Relaxed structures: Fe(110) on Mo2C(101) (ζ-Fe2N structure)

The metal film is strained to fit the substrate, and the learned potential PET-MAD placed it. DFT then relaxed the substrate's upper half and the film's two nearest planes, with the rest of the film rigid.

The strained film alone (60 Fe atoms), relaxed in r2SCAN+rVV10:
60
Lattice="-7.0197 6.0399 0 -7.0197 -6.0399 0 0 0 27.4859" pbc="T T F"
Fe -6.866 -3.941 16.897
Fe -11.077 -1.927 16.897
Fe -8.27 -1.927 16.897
Fe -5.462 -1.927 16.897
Fe -2.654 -1.927 16.897
Fe -12.481 0.086 16.897
Fe -9.673 0.086 16.897
Fe -6.866 0.086 16.897
Fe -4.058 0.086 16.897
Fe -1.25 0.086 16.897
Fe -11.077 2.099 16.897
Fe -8.27 2.099 16.897
Fe -5.462 2.099 16.897
Fe -2.654 2.099 16.897
Fe -6.866 4.113 16.897
Fe -8.27 -3.941 18.918
Fe -5.462 -3.941 18.918
Fe -9.673 -1.928 18.918
Fe -6.866 -1.928 18.918
Fe -4.058 -1.928 18.918
Fe -13.885 0.085 18.918
Fe -11.077 0.085 18.918
Fe -8.27 0.085 18.918
Fe -5.462 0.085 18.918
Fe -2.654 0.085 18.918
Fe -9.673 2.099 18.918
Fe -6.866 2.099 18.918
Fe -4.058 2.099 18.918
Fe -8.27 4.112 18.918
Fe -5.462 4.112 18.918
Fe -6.866 -3.928 20.955
Fe -11.077 -1.914 20.955
Fe -8.27 -1.914 20.955
Fe -5.462 -1.914 20.955
Fe -2.654 -1.914 20.955
Fe -12.481 0.099 20.955
Fe -9.674 0.099 20.955
Fe -6.866 0.099 20.955
Fe -4.058 0.099 20.955
Fe -1.25 0.099 20.955
Fe -11.077 2.112 20.955
Fe -8.27 2.112 20.955
Fe -5.462 2.112 20.955
Fe -2.654 2.112 20.955
Fe -6.866 4.126 20.955
Fe -8.27 -3.928 22.974
Fe -5.462 -3.928 22.974
Fe -9.674 -1.914 22.974
Fe -6.866 -1.914 22.974
Fe -4.058 -1.914 22.974
Fe -13.885 0.099 22.974
Fe -11.077 0.099 22.974
Fe -8.27 0.099 22.974
Fe -5.462 0.099 22.974
Fe -2.654 0.099 22.974
Fe -9.674 2.112 22.974
Fe -6.866 2.112 22.974
Fe -4.058 2.112 22.974
Fe -8.27 4.125 22.974
Fe -5.462 4.125 22.974

The substrate's slab alone (24 C and 48 Mo atoms), relaxed in r2SCAN+rVV10:
72
Lattice="-7.0197 6.0399 0 -7.0197 -6.0399 0 0 0 27.4859" pbc="T T F"
C -4.729 -3.767 5.515
Mo -6.095 -2.262 5.5
C -11.745 -0.741 5.513
C -4.725 -0.741 5.513
C -4.729 2.273 5.515
Mo -6.095 3.778 5.5
Mo -6.236 -5.281 5.655
C -8.303 0.702 5.688
C -1.283 0.702 5.688
Mo -6.236 0.759 5.655
Mo -10.371 0.756 6.053
Mo -3.352 0.756 6.053
Mo -10.419 -2.264 6.266
Mo -3.399 -2.264 6.266
Mo -8.244 -3.729 7.119
Mo -8.244 2.311 7.119
Mo -8.212 -0.7 7.238
Mo -1.192 -0.7 7.238
C -6.771 -2.256 7.381
C -6.771 3.784 7.381
Mo -5.309 -3.798 7.677
Mo -12.323 -0.73 7.677
Mo -5.303 -0.73 7.677
Mo -5.309 2.242 7.677
Mo -10.127 -2.227 8.815
Mo -3.107 -2.227 8.815
Mo -10.096 0.716 8.804
Mo -3.076 0.716 8.804
C -8.659 -3.759 9.147
C -12.168 0.739 9.147
C -5.149 0.739 9.147
C -8.659 2.281 9.147
Mo -7.227 -5.304 9.407
Mo -7.194 -2.284 9.443
Mo -7.227 0.736 9.407
Mo -7.194 3.756 9.443
Mo -5.028 -3.744 10.592
Mo -11.995 -0.715 10.617
Mo -4.975 -0.715 10.617
Mo -5.028 2.297 10.592
C -10.594 -2.265 10.937
C -3.574 -2.265 10.936
C -7.063 -0.76 10.875
C -7.062 5.282 10.873
Mo -9.135 -0.744 11.139
Mo -2.115 -0.744 11.137
Mo -9.165 -3.788 11.164
Mo -9.165 2.252 11.163
Mo -6.922 -5.349 12.394
Mo -6.963 -2.246 12.402
Mo -6.923 0.691 12.393
Mo -6.959 3.795 12.397
C -5.508 -3.777 12.636
C -8.996 0.715 12.646
C -1.976 0.715 12.645
C -5.508 2.262 12.637
Mo -11.056 0.738 12.878
Mo -4.037 0.739 12.877
Mo -11.031 -2.331 12.984
Mo -4.01 -2.329 12.984
Mo -8.759 -3.598 13.835
Mo -8.754 2.441 13.837
Mo -8.944 -0.84 14.031
Mo -1.925 -0.841 14.029
Mo -12.95 -0.71 14.383
C -10.926 -0.713 14.414
Mo -5.93 -0.709 14.381
C -3.907 -0.711 14.414
Mo -6.157 -3.77 14.516
Mo -6.164 2.268 14.516
C -7.425 -2.163 14.709
C -7.425 3.88 14.703
